Relaxed crystal structures

YTa3N6 (P21/m), relaxed in r2SCAN:
{"group": "P2_1/m", "cell": {"a": 8.376, "b": 3.092, "c": 8.273, "beta": 91.41}, "sites": [["Y", "2e", 0.3068, 0.25, 0.5023], ["Ta", "2e", 0.8089, 0.25, 1.0022], ["Ta", "2e", 0.9863, 0.25, 0.3138], ["Ta", "2e", 0.4916, 0.25, 0.1835], ["N", "2e", 0.0367, 0.25, 0.8778], ["N", "2e", 0.5415, 0.25, 0.6564], ["N", "2e", 0.8972, 0.25, 0.5636], ["N", "2e", 0.3815, 0.25, 0.9517], ["N", "2e", 0.2239, 0.25, 0.1792], ["N", "2e", 0.7483, 0.25, 0.2759]]}

YAgGe (P-62m), relaxed in r2SCAN:
{"group": "P-62m", "cell": {"a": 7.144, "c": 4.206}, "sites": [["Y", "3f", 0.4147, 0, 0], ["Ag", "3g", 0.7493, 0, 0.5], ["Ge", "1a", 0, 0, 0], ["Ge", "2d", "1/3", "2/3", 0.5]]}

Y5HfN6 (C2/m), relaxed in r2SCAN:
{"group": "C2/m", "cell": {"a": 5.904, "b": 10.227, "c": 5.9, "beta": 109.48}, "sites": [["Y", "2a", 0, 0, 0], ["Y", "4g", 0, 0.334, 0], ["Y", "4h", 0, 0.1666, 0.5], ["Hf", "2d", 0, 0.5, 0.5], ["N", "4i", 0.2632, 0, 0.7404], ["N", "8j", 0.2385, 0.3416, 0.7401]]}
